Relaxed structures from a DFT study of these cases:
- bis(2,4-dimethylpentadienyl)ruthenium adsorbed on methylated amorphous SiO2 (a model of SiOCH), with 2.8 Si-CH3 and 1.4 OH per nm²
- the reaction O-H* + Ru(dmpd)2 → O-Ru(dmpd)* + Hdmpd (Ru(dmpd)2 = bis(2,4-dimethylpentadienyl)ruthenium) on methylated amorphous SiO2 (a model of SiOCH), with 2.8 Si-CH3 and 1.4 OH per nm²

They can include metastable forms and reference structures, such as a clean host or a free molecule. Learned potentials proposed many of the starting structures, and made any amorphous part.

A slab (C18H42O56RuSi29), relaxed in r2SCAN+rVV10 with the first 34 atoms held:
146
Lattice="12.0481 0 0 -0.1842 12.0409 0 0 0 35" pbc="T T F"
H 6.495 8.504 6
H 1.397 2.37 6.221
H 5.891 4.253 6.189
H 11.44 11.547 6.236
O 0.269 11.59 6.618
O 0.771 2.226 6.933
O 8.161 3.645 7.092
H 10.634 4.226 7.212
Si 6.606 3.958 7.436
Si 6.571 8.685 7.449
Si 0.771 0.764 7.654
O 7.192 10.182 7.744
H 2.94 4.14 7.884
Si 9.444 3.98 8.027
O 5.941 2.668 8.148
O 7.549 7.546 8.092
O 5.076 8.57 8.086
O 2.237 0.405 8.21
O 6.488 5.182 8.481
O 9.145 0.083 8.704
O 11.695 0.874 8.784
O 9.067 5.368 8.81
O 3.884 10.753 8.875
O 9.703 2.679 8.951
Si 7.654 6.183 8.968
Si 7.948 10.878 9
Si 3.326 0.06 9.346
Si 10.2 1.178 9.301
Si 4.285 9.267 9.312
O 8.806 9.659 9.647
O 2.968 8.441 9.835
O 6.863 11.426 10.101
O 5.329 9.28 10.562
O 2.308 11.819 10.685
Si 3.004 4.301 9.332
O 2.995 5.895 9.477
O 4.475 1.165 9.665
Si 5.363 2.521 9.669
O 4.372 3.746 9.989
O 1.788 3.603 10.15
O 7.297 6.478 10.51
Si 2.843 7.027 10.589
O 6.537 2.663 10.803
O 10.328 1.086 10.906
Si 9.209 9.486 11.213
O 1.408 6.802 11.315
O 10.692 10.024 11.475
O 11.735 3.245 11.573
O 4.134 7.033 11.586
Si 1.306 3.313 11.672
O 9.012 7.974 11.725
Si 7.097 11.471 11.711
O 9.055 3.148 11.9
Si 7.661 7.104 11.946
Si 4.962 8.407 11.918
O 7.919 0.862 12.022
Si 10.478 2.311 11.955
Si 7.577 2.425 12.029
Si 2.018 0.298 12.134
O 8.195 10.371 12.097
O 1.996 1.932 12.203
O 0.324 11.844 12.329
O 6.403 7.983 12.52
O 1.695 4.574 12.648
O 5.875 11.261 12.747
Si 1.158 6.116 12.773
Si 11.46 10.6 12.775
O 3.961 9.254 12.857
O 7.958 5.956 13.016
O 0.33 9.354 13.239
O 2.742 11.621 13.27
O 10.782 1.784 13.443
O 11.699 6.11 13.381
O 7.053 2.754 13.532
H 9.227 3.92 13.71
O 1.931 7.152 13.774
O 10.449 11.211 13.899
Si 3.353 10.278 13.96
Si 1.14 8.482 14.341
Si 5.969 11.239 14.411
Si 10.294 0.66 14.511
H 4.279 3.517 14.483
Si 8.481 5.784 14.549
O 9.173 4.304 14.597
O 8.709 0.897 14.688
H 8.273 10.328 14.698
H 7.015 9.101 14.781
O 6.189 0.728 14.928
Si 7.382 1.824 14.872
Si 11.253 6.528 14.933
O 9.663 6.864 14.892
O 2.275 9.487 14.888
O 4.543 10.684 14.947
H 1.29 1.358 14.964
H 1.171 3.154 15.062
C 7.272 10.123 15.067
H 3.061 4.482 15.307
C 3.754 3.65 15.435
H 6.225 5.442 15.436
O 0.025 7.899 15.356
C 1.633 2.257 15.46
C 7.096 6.028 15.732
H 6.806 7.081 15.742
C 3.023 2.381 15.775
H 1.206 11.849 15.928
O 10.928 0.833 15.967
H 11.258 4.274 15.952
H 11.789 1.218 16.207
H 4.49 3.921 16.193
H 0.728 5.134 16.24
C 11.694 5.248 16.17
H 7.279 10.181 16.158
C 3.718 1.39 16.511
C 7.41 2.702 16.484
H 8.362 3.202 16.65
H 6.608 3.432 16.582
H 7.379 5.752 16.749
H 4.738 1.63 16.791
C 1.597 11.929 16.933
C 3.14 0.254 17.155
H 11.343 5.573 17.153
H 7.274 1.945 17.261
Ru 1.904 1.967 17.615
H 4.293 10.705 17.611
H 1.208 11.159 17.593
H 2.622 4.782 17.744
C 3.807 11.535 18.134
H 11.144 1.567 18.279
C 2.022 4.065 18.298
H 4.768 0.119 18.58
C 11.984 2.186 18.575
H 11.746 3.237 18.626
H 4.687 3.888 18.552
H 1.045 4.437 18.566
H 3.196 11.109 18.93
C 2.745 3.218 19.18
C 4.217 3.423 19.42
H 11.716 11.709 19.362
C 0.832 1.573 19.5
H 4.736 2.49 19.64
C 2.113 2.104 19.814
C 0.493 0.215 20.053
H 4.363 4.102 20.266
H 1.194 11.655 20.265
H 2.748 1.478 20.436
H 11.985 0.336 20.988

A slab (C18H42O56RuSi29), relaxed in r2SCAN+rVV10 with the first 34 atoms held:
146
Lattice="12.0481 0 0 -0.1842 12.0409 0 0 0 35" pbc="T T F"
H 6.495 8.504 6
H 1.397 2.37 6.221
H 5.891 4.253 6.189
H 11.44 11.547 6.236
O 0.269 11.59 6.618
O 0.771 2.226 6.933
O 8.161 3.645 7.092
H 10.634 4.226 7.212
Si 6.606 3.958 7.436
Si 6.571 8.685 7.449
Si 0.771 0.764 7.654
O 7.192 10.182 7.744
H 2.94 4.14 7.884
Si 9.444 3.98 8.027
O 5.941 2.668 8.148
O 7.549 7.546 8.092
O 5.076 8.57 8.086
O 2.237 0.405 8.21
O 6.488 5.182 8.481
O 9.145 0.083 8.704
O 11.695 0.874 8.784
O 9.067 5.368 8.81
O 3.884 10.753 8.875
O 9.703 2.679 8.951
Si 7.654 6.183 8.968
Si 7.948 10.878 9
Si 3.326 0.06 9.346
Si 10.2 1.178 9.301
Si 4.285 9.267 9.312
O 8.806 9.659 9.647
O 2.968 8.441 9.835
O 6.863 11.426 10.101
O 5.329 9.28 10.562
O 2.308 11.819 10.685
Si 3.015 4.295 9.329
O 3.013 5.891 9.463
O 4.473 1.164 9.661
Si 5.365 2.515 9.668
O 4.383 3.746 9.99
O 1.802 3.588 10.141
O 7.307 6.461 10.517
Si 2.847 7.021 10.574
O 6.536 2.629 10.804
O 10.326 1.092 10.903
Si 9.193 9.485 11.219
O 1.401 6.782 11.274
O 11.73 3.265 11.535
O 10.665 10.036 11.512
O 4.132 7.03 11.579
Si 1.302 3.308 11.659
O 9.015 7.97 11.722
Si 7.087 11.476 11.714
Si 10.465 2.343 11.922
O 9.037 3.166 11.86
Si 4.968 8.397 11.915
Si 7.579 2.418 12.03
Si 7.673 7.09 11.953
Si 1.999 0.288 12.133
O 7.938 0.853 12.054
O 8.158 10.349 12.1
O 1.965 1.922 12.211
O 0.308 11.83 12.337
O 6.406 7.96 12.518
O 1.704 4.568 12.629
Si 1.163 6.109 12.738
O 5.85 11.295 12.739
Si 11.421 10.618 12.816
O 3.986 9.25 12.867
O 7.999 5.965 13.04
O 0.252 9.364 13.334
O 2.724 11.602 13.262
O 10.748 1.841 13.414
O 11.708 6.09 13.353
O 7.063 2.764 13.528
O 1.935 7.168 13.716
H 9.216 3.885 13.755
O 10.403 11.265 13.92
Si 3.353 10.272 13.956
Si 1.139 8.462 14.35
Si 5.948 11.272 14.403
Si 10.316 0.741 14.516
O 9.145 4.271 14.638
Si 8.504 5.774 14.578
H 7.052 9.14 14.694
H 8.266 10.415 14.723
O 8.748 1.005 14.817
O 6.199 0.748 14.937
Si 7.365 1.875 14.902
Si 11.315 6.436 14.933
O 9.73 6.794 14.947
O 2.284 9.468 14.883
C 7.259 10.155 15.037
O 4.523 10.722 14.951
O 0.09 7.795 15.385
H 6.225 5.547 15.462
H 6.893 7.158 15.744
O 11.223 1.033 15.809
H 11.404 4.12 15.791
C 7.126 6.09 15.75
H 0.87 5.002 16.069
C 11.828 5.085 16.069
H 7.219 10.162 16.129
H 11.69 10.219 16.104
H 10.168 9.248 16.42
C 7.229 2.788 16.488
H 6.349 3.431 16.505
H 11.18 0.419 16.564
H 8.112 3.381 16.708
H 0.814 11.454 16.705
H 7.391 5.816 16.772
C 0.163 10.622 16.958
H 11.519 5.321 17.091
H 7.105 2.039 17.274
C 9.817 9.226 17.441
H 8.947 0.248 17.482
H 8.737 9.138 17.521
H 2.781 9.455 17.82
C 0.687 9.763 17.975
C 9.622 0.29 18.333
H 7.318 10.723 18.433
H 2.354 11.048 18.409
H 10.074 1.264 18.458
C 10.551 8.568 18.462
C 2.087 9.993 18.472
C -0.092 8.77 18.619
Ru 10.865 10.721 18.664
H 9.814 6.662 19.094
H 11.67 1.268 19.383
C 9.852 7.691 19.466
H 0.381 8.259 19.454
H 2.236 9.645 19.495
C 7.636 10.94 19.452
C 9.004 11.566 19.466
H 8.822 8.018 19.608
C 0.037 0.316 19.679
H 1.123 0.311 19.716
H 6.912 11.649 19.867
H 7.583 10.023 20.042
H 10.357 7.682 20.434
C 9.851 11.271 20.566
C 11.253 11.533 20.641
H 9.446 10.594 21.314
H 1.01 10.64 21.378
C -0.005 10.84 21.719
H 11.583 9.9 22.026
H 0.071 11.485 22.6

A slab (C18H42O56RuSi29), relaxed in r2SCAN+rVV10 with the first 34 atoms held:
146
Lattice="12.0481 0 0 -0.1842 12.0409 0 0 0 35" pbc="T T F"
H 6.495 8.504 6
H 1.397 2.37 6.221
H 5.891 4.253 6.189
H 11.44 11.547 6.236
O 0.269 11.59 6.618
O 0.771 2.226 6.933
O 8.161 3.645 7.092
H 10.634 4.226 7.212
Si 6.606 3.958 7.436
Si 6.571 8.685 7.449
Si 0.771 0.764 7.654
O 7.192 10.182 7.744
H 2.94 4.14 7.884
Si 9.444 3.98 8.027
O 5.941 2.668 8.148
O 7.549 7.546 8.092
O 5.076 8.57 8.086
O 2.237 0.405 8.21
O 6.488 5.182 8.481
O 9.145 0.083 8.704
O 11.695 0.874 8.784
O 9.067 5.368 8.81
O 3.884 10.753 8.875
O 9.703 2.679 8.951
Si 7.654 6.183 8.968
Si 7.948 10.878 9
Si 3.326 0.06 9.346
Si 10.2 1.178 9.301
Si 4.285 9.267 9.312
O 8.806 9.659 9.647
O 2.968 8.441 9.835
O 6.863 11.426 10.101
O 5.329 9.28 10.562
O 2.308 11.819 10.685
Si 3.002 4.3 9.335
O 2.997 5.895 9.478
O 4.476 1.165 9.667
Si 5.366 2.521 9.672
O 4.372 3.744 9.989
O 1.789 3.61 10.168
O 7.295 6.48 10.51
Si 2.848 7.027 10.591
O 6.538 2.664 10.811
O 10.329 1.08 10.904
Si 9.214 9.479 11.207
O 1.418 6.801 11.325
O 10.708 9.999 11.44
O 11.734 3.235 11.594
O 4.14 7.034 11.587
Si 1.304 3.318 11.689
O 9.01 7.971 11.726
Si 7.106 11.468 11.711
O 9.063 3.14 11.911
Si 7.657 7.105 11.947
Si 4.962 8.41 11.919
O 7.926 0.86 12.016
Si 10.481 2.293 11.967
Si 7.582 2.422 12.036
Si 2.015 0.303 12.13
O 8.212 10.375 12.094
O 1.994 1.935 12.22
O 0.322 11.843 12.307
O 6.404 7.989 12.522
O 1.686 4.577 12.67
Si 11.482 10.576 12.733
Si 1.16 6.124 12.784
O 5.89 11.259 12.755
O 3.953 9.259 12.852
O 7.952 5.956 13.017
O 0.381 9.347 13.18
O 2.742 11.635 13.268
O 10.781 1.737 13.445
O 11.692 6.148 13.369
O 7.072 2.739 13.546
H 9.23 3.927 13.693
O 1.937 7.153 13.794
O 10.46 11.15 13.864
Si 3.352 10.29 13.953
Si 1.149 8.497 14.328
Si 5.975 11.238 14.42
Si 10.296 0.587 14.489
Si 8.484 5.783 14.547
O 9.2 4.314 14.58
O 8.719 0.851 14.681
H 8.266 10.29 14.697
H 6.986 9.089 14.812
O 6.194 0.727 14.948
Si 7.408 1.803 14.88
Si 11.248 6.57 14.92
O 9.653 6.879 14.89
O 2.266 9.517 14.891
O 4.541 10.692 14.939
H 2.081 1.719 15.033
C 7.266 10.11 15.079
H 3.783 4.18 15.318
O 0.003 7.956 15.329
H 4.27 2.497 15.482
H 6.252 5.369 15.459
H 0.612 2.506 15.739
C 7.099 5.999 15.734
H 6.762 7.038 15.719
C 1.635 2.198 15.901
H 11.244 4.34 15.906
O 10.927 0.741 15.954
C 3.882 3.355 16.032
H 0.758 5.141 16.142
C 11.724 5.289 16.137
H 11.865 0.676 16.192
H 7.284 10.184 16.169
C 7.505 2.671 16.494
C 2.53 3.056 16.616
H 8.482 3.13 16.635
H 6.738 3.431 16.619
H 4.603 3.65 16.796
H 7.398 5.763 16.756
H 4.571 0.715 16.877
H 11.432 5.59 17.146
H 3.383 11.279 17.147
H 7.361 1.911 17.266
H 11.634 2.674 17.3
H 1.662 10.719 17.295
C 3.792 0.243 17.467
H -0.062 11.149 17.619
C 0.981 11.354 17.841
Ru 1.944 1.359 17.888
C 2.245 3.558 17.913
C 0.059 2.421 18.234
H 3.051 4.104 18.398
H 5.226 2.147 18.696
C 1.145 3.182 18.747
C 3.744 0.604 18.839
H 11.412 2.034 18.975
C 1.223 11.722 19.203
C 4.812 1.473 19.447
C 2.639 0.221 19.66
H 11.177 11.821 19.67
H 5.636 0.852 19.813
C 1.207 3.56 20.202
C 0.081 11.68 20.182
H 4.439 2.066 20.284
H 0.705 4.52 20.359
H 2.233 3.653 20.563
H 2.652 0.573 20.689
H 0.052 10.694 20.656
H 0.686 2.821 20.812
H 0.358 0.388 20.971

A slab (C18H42O56RuSi29), relaxed in r2SCAN+rVV10 with the first 34 atoms held:
146
Lattice="12.0481 0 0 -0.1842 12.0409 0 0 0 35" pbc="T T F"
H 6.495 8.504 6
H 1.397 2.37 6.221
H 5.891 4.253 6.189
H 11.44 11.547 6.236
O 0.269 11.59 6.618
O 0.771 2.226 6.933
O 8.161 3.645 7.092
H 10.634 4.226 7.212
Si 6.606 3.958 7.436
Si 6.571 8.685 7.449
Si 0.771 0.764 7.654
O 7.192 10.182 7.744
H 2.94 4.14 7.884
Si 9.444 3.98 8.027
O 5.941 2.668 8.148
O 7.549 7.546 8.092
O 5.076 8.57 8.086
O 2.237 0.405 8.21
O 6.488 5.182 8.481
O 9.145 0.083 8.704
O 11.695 0.874 8.784
O 9.067 5.368 8.81
O 3.884 10.753 8.875
O 9.703 2.679 8.951
Si 7.654 6.183 8.968
Si 7.948 10.878 9
Si 3.326 0.06 9.346
Si 10.2 1.178 9.301
Si 4.285 9.267 9.312
O 8.806 9.659 9.647
O 2.968 8.441 9.835
O 6.863 11.426 10.101
O 5.329 9.28 10.562
O 2.308 11.819 10.685
Si 3.017 4.298 9.329
O 3.014 5.893 9.468
O 4.472 1.164 9.661
Si 5.367 2.514 9.671
O 4.385 3.747 9.989
O 1.804 3.597 10.146
O 7.306 6.461 10.517
Si 2.849 7.023 10.579
O 6.529 2.622 10.819
O 10.325 1.09 10.902
Si 9.2 9.48 11.213
O 1.405 6.794 11.285
O 11.724 3.27 11.526
O 10.678 10.025 11.484
O 4.132 7.034 11.585
Si 1.295 3.315 11.66
O 9.018 7.966 11.72
Si 7.093 11.468 11.715
Si 10.462 2.346 11.914
O 9.033 3.165 11.851
Si 4.967 8.402 11.918
Si 7.581 2.41 12.039
Si 7.673 7.091 11.952
Si 2 0.295 12.131
O 7.94 0.845 12.062
O 8.172 10.347 12.097
O 1.96 1.929 12.209
O 0.311 11.832 12.326
O 6.406 7.963 12.517
O 1.687 4.574 12.637
Si 1.157 6.119 12.746
O 5.863 11.273 12.746
Si 11.431 10.608 12.787
O 3.978 9.251 12.87
O 7.998 5.966 13.041
O 11.695 6.118 13.348
O 0.27 9.357 13.296
O 2.728 11.615 13.261
O 10.747 1.84 13.403
O 7.096 2.748 13.551
O 1.926 7.17 13.738
H 9.218 3.882 13.753
O 10.403 11.245 13.884
Si 3.352 10.283 13.956
Si 1.132 8.476 14.347
Si 5.965 11.243 14.412
Si 10.357 0.716 14.496
O 9.176 4.283 14.631
Si 8.503 5.772 14.578
H 7.055 9.101 14.676
H 8.269 10.373 14.728
O 6.247 0.719 14.943
O 8.803 0.995 14.854
Si 7.407 1.849 14.919
Si 11.303 6.464 14.927
O 2.266 9.493 14.883
O 9.715 6.806 14.96
C 7.263 10.108 15.041
O 4.524 10.723 14.951
H 6.232 5.482 15.446
O 0.059 7.838 15.38
O 11.326 0.981 15.748
H 11.462 4.142 15.748
C 7.112 6.053 15.744
H 6.844 7.112 15.737
H 0.886 5.075 16.082
C 11.842 5.115 16.057
H 7.227 10.095 16.134
H 10.421 9.706 16.34
H 11.524 0.285 16.399
C 7.272 2.758 16.507
H 6.367 3.365 16.551
H 8.136 3.385 16.708
H 7.373 5.783 16.768
H 1.421 0.715 16.946
H 1.93 11.091 16.925
H 9.601 11.207 16.938
H 11.499 5.31 17.077
C 10.214 10.35 17.189
H 7.199 2.001 17.292
H 1.765 9.37 17.42
C 1.387 11.83 17.492
H 10.474 7.745 17.602
H 9.953 0.632 18.04
H 0.613 8.148 18.093
H 8.829 7.874 18.195
C 1.06 9.131 18.201
C 9.865 8.157 18.406
C 9.969 9.657 18.419
Ru 11.798 10.859 18.597
C 10.668 0.556 18.847
H 1.333 2.064 18.834
C 1.611 12.009 18.891
H 11.104 1.514 19.12
C 1.907 1.364 19.441
H 2.953 1.682 19.396
H 10.157 7.702 19.353
C 1.249 9.581 19.534
C 9.936 10.318 19.675
C 1.608 10.934 19.818
C 10.292 11.681 19.92
H 0.246 7.913 20.438
H 1.577 1.437 20.479
H 9.857 9.676 20.549
C 0.99 8.665 20.7
H 1.679 11.206 20.869
H 1.909 8.131 20.961
C 10.71 0.061 21.346
H 11.455 0.856 21.391
H 0.65 9.205 21.585
H 9.785 0.46 21.773
H 10.859 11.273 21.973

A slab (C18H42O56RuSi29), relaxed in r2SCAN+rVV10 with the first 34 atoms held:
146
Lattice="12.0481 0 0 -0.1842 12.0409 0 0 0 35" pbc="T T F"
H 6.495 8.504 6
H 1.397 2.37 6.221
H 5.891 4.253 6.189
H 11.44 11.547 6.236
O 0.269 11.59 6.618
O 0.771 2.226 6.933
O 8.161 3.645 7.092
H 10.634 4.226 7.212
Si 6.606 3.958 7.436
Si 6.571 8.685 7.449
Si 0.771 0.764 7.654
O 7.192 10.182 7.744
H 2.94 4.14 7.884
Si 9.444 3.98 8.027
O 5.941 2.668 8.148
O 7.549 7.546 8.092
O 5.076 8.57 8.086
O 2.237 0.405 8.21
O 6.488 5.182 8.481
O 9.145 0.083 8.704
O 11.695 0.874 8.784
O 9.067 5.368 8.81
O 3.884 10.753 8.875
O 9.703 2.679 8.951
Si 7.654 6.183 8.968
Si 7.948 10.878 9
Si 3.326 0.06 9.346
Si 10.2 1.178 9.301
Si 4.285 9.267 9.312
O 8.806 9.659 9.647
O 2.968 8.441 9.835
O 6.863 11.426 10.101
O 5.329 9.28 10.562
O 2.308 11.819 10.685
Si 3.002 4.3 9.336
O 2.994 5.894 9.479
O 4.476 1.165 9.667
Si 5.366 2.521 9.672
O 4.372 3.745 9.988
O 1.789 3.608 10.168
O 7.295 6.479 10.51
Si 2.847 7.027 10.591
O 6.538 2.665 10.811
O 10.329 1.08 10.904
Si 9.215 9.479 11.207
O 1.418 6.802 11.326
O 10.709 9.997 11.44
O 11.734 3.235 11.595
O 4.14 7.034 11.586
Si 1.304 3.317 11.69
O 9.01 7.971 11.726
Si 7.106 11.467 11.711
O 9.063 3.14 11.912
Si 7.658 7.104 11.947
Si 4.962 8.41 11.919
O 7.925 0.86 12.016
Si 10.48 2.292 11.967
Si 7.581 2.422 12.035
Si 2.015 0.302 12.13
O 8.213 10.375 12.094
O 1.993 1.934 12.221
O 0.322 11.841 12.308
O 6.404 7.989 12.522
O 1.687 4.576 12.669
Si 11.482 10.574 12.733
Si 1.161 6.123 12.785
O 5.89 11.258 12.756
O 3.953 9.258 12.852
O 7.952 5.956 13.018
O 0.38 9.344 13.182
O 2.742 11.634 13.268
O 10.781 1.735 13.445
O 11.694 6.145 13.372
O 7.071 2.739 13.546
H 9.231 3.925 13.69
O 1.938 7.152 13.795
O 10.459 11.149 13.863
Si 3.352 10.288 13.953
Si 1.149 8.495 14.329
Si 5.974 11.238 14.421
Si 10.294 0.586 14.489
Si 8.486 5.78 14.548
O 9.203 4.312 14.577
O 8.716 0.85 14.677
H 8.263 10.282 14.69
H 6.979 9.088 14.829
O 6.191 0.727 14.948
Si 7.406 1.803 14.88
Si 11.25 6.567 14.922
O 9.654 6.875 14.893
O 2.266 9.515 14.892
O 4.541 10.69 14.939
H 2.089 1.734 15.052
C 7.265 10.111 15.082
O 0.004 7.953 15.332
H 3.788 4.188 15.393
H 4.274 2.504 15.538
H 6.258 5.356 15.463
C 7.102 5.991 15.736
H 6.76 7.028 15.722
H 0.612 2.507 15.756
C 1.634 2.198 15.923
H 11.25 4.335 15.906
O 10.921 0.74 15.953
C 3.879 3.353 16.097
C 11.725 5.285 16.14
H 11.859 0.671 16.195
H 0.759 5.141 16.15
H 7.292 10.197 16.171
C 7.503 2.669 16.494
H 8.473 3.144 16.63
H 6.723 3.413 16.627
C 2.521 3.045 16.662
H 7.405 5.755 16.758
H 4.554 0.691 16.892
H 4.592 3.638 16.872
H 11.427 5.584 17.147
H 3.361 11.255 17.14
H 7.377 1.903 17.264
H 11.621 2.66 17.311
H 1.64 10.693 17.276
C 3.771 0.214 17.474
H -0.085 11.121 17.597
C 0.958 11.323 17.826
Ru 1.924 1.329 17.901
C 2.224 3.527 17.964
C 0.035 2.39 18.246
H 3.026 4.065 18.464
H 5.208 2.094 18.731
C 1.117 3.139 18.782
C 3.718 0.558 18.85
H 11.38 1.99 18.972
C 1.194 11.675 19.192
C 4.786 1.416 19.473
C 2.608 0.167 19.661
H 11.147 11.78 19.653
H 5.604 0.788 19.839
C 1.167 3.491 20.244
C 0.047 11.623 20.166
H 4.409 2.004 20.312
H 0.666 4.45 20.413
H 2.189 3.574 20.617
H 0.009 10.628 20.621
H 2.618 0.507 20.694
H 0.638 2.743 20.835
H 0.326 0.315 20.969

A slab (C18H42O56RuSi29), relaxed in r2SCAN+rVV10 with the first 34 atoms held:
146
Lattice="12.0481 0 0 -0.1842 12.0409 0 0 0 35" pbc="T T F"
H 6.495 8.504 6
H 1.397 2.37 6.221
H 5.891 4.253 6.189
H 11.44 11.547 6.236
O 0.269 11.59 6.618
O 0.771 2.226 6.933
O 8.161 3.645 7.092
H 10.634 4.226 7.212
Si 6.606 3.958 7.436
Si 6.571 8.685 7.449
Si 0.771 0.764 7.654
O 7.192 10.182 7.744
H 2.94 4.14 7.884
Si 9.444 3.98 8.027
O 5.941 2.668 8.148
O 7.549 7.546 8.092
O 5.076 8.57 8.086
O 2.237 0.405 8.21
O 6.488 5.182 8.481
O 9.145 0.083 8.704
O 11.695 0.874 8.784
O 9.067 5.368 8.81
O 3.884 10.753 8.875
O 9.703 2.679 8.951
Si 7.654 6.183 8.968
Si 7.948 10.878 9
Si 3.326 0.06 9.346
Si 10.2 1.178 9.301
Si 4.285 9.267 9.312
O 8.806 9.659 9.647
O 2.968 8.441 9.835
O 6.863 11.426 10.101
O 5.329 9.28 10.562
O 2.308 11.819 10.685
Si 3.015 4.296 9.328
O 3.014 5.891 9.462
O 4.473 1.164 9.661
Si 5.365 2.515 9.668
O 4.383 3.746 9.99
O 1.802 3.589 10.141
O 7.308 6.461 10.517
Si 2.847 7.021 10.574
O 6.535 2.63 10.803
O 10.325 1.093 10.904
Si 9.193 9.487 11.219
O 1.4 6.783 11.272
O 11.729 3.266 11.531
O 10.664 10.039 11.515
O 4.131 7.03 11.58
Si 1.301 3.308 11.658
O 9.015 7.971 11.721
Si 7.087 11.476 11.714
Si 10.463 2.346 11.919
O 9.035 3.167 11.859
Si 4.969 8.396 11.915
Si 7.577 2.419 12.029
Si 7.674 7.09 11.952
Si 1.999 0.288 12.133
O 7.936 0.854 12.053
O 8.157 10.349 12.1
O 1.963 1.922 12.21
O 0.309 11.829 12.339
O 6.406 7.959 12.518
O 1.703 4.568 12.628
Si 1.162 6.109 12.736
O 5.851 11.294 12.74
Si 11.418 10.621 12.82
O 3.986 9.249 12.867
O 8.002 5.965 13.04
O 11.706 6.091 13.349
O 0.244 9.365 13.342
O 2.725 11.602 13.262
O 10.748 1.847 13.412
O 7.058 2.767 13.526
O 1.933 7.171 13.711
H 9.215 3.883 13.752
O 10.401 11.273 13.923
Si 3.353 10.271 13.955
Si 1.137 8.46 14.352
Si 5.947 11.273 14.405
Si 10.312 0.749 14.516
O 9.144 4.268 14.636
Si 8.504 5.772 14.578
H 7.062 9.145 14.693
H 8.268 10.428 14.742
O 8.743 1.011 14.809
O 6.194 0.751 14.935
Si 7.359 1.879 14.899
Si 11.316 6.429 14.932
O 2.284 9.466 14.881
O 9.732 6.788 14.951
C 7.259 10.159 15.045
O 4.522 10.72 14.951
O 0.092 7.787 15.387
H 6.227 5.536 15.461
C 7.123 6.088 15.747
H 6.882 7.154 15.731
O 11.21 1.051 15.811
H 11.414 4.107 15.77
H 0.874 4.993 16.062
C 11.831 5.071 16.058
H 7.208 10.159 16.137
H 11.659 10.182 16.077
C 7.224 2.79 16.487
H 6.337 3.424 16.511
H 10.168 9.204 16.468
H 11.172 0.432 16.564
H 0.777 11.453 16.607
H 8.102 3.391 16.705
H 7.387 5.825 16.772
C 0.144 10.622 16.905
H 11.518 5.295 17.081
H 7.111 2.037 17.272
H 8.861 0.135 17.486
C 9.839 9.209 17.496
H 8.762 9.109 17.604
H 2.806 9.571 17.709
C 0.708 9.808 17.938
C 9.572 0.257 18.3
H 9.975 1.259 18.35
H 2.346 11.145 18.32
C 2.116 10.081 18.388
C 10.607 8.597 18.521
C -0.037 8.828 18.637
H 7.36 10.571 18.61
Ru 10.888 10.765 18.637
H 11.622 1.364 19.187
H 9.909 6.707 19.243
H 2.311 9.735 19.404
C 0.044 0.448 19.512
H 1.13 0.486 19.485
H 0.464 8.353 19.478
C 9.04 11.58 19.495
C 9.942 7.751 19.573
C 7.698 10.906 19.59
H 8.911 8.071 19.724
H 6.959 11.628 19.952
H 7.701 10.056 20.273
H 10.467 7.786 20.529
C 11.345 11.696 20.549
C 9.951 11.379 20.563
H 1.176 10.922 21.232
H 9.612 10.729 21.366
C 0.17 11.093 21.616
H 11.82 10.149 21.991
H 0.259 11.784 22.46
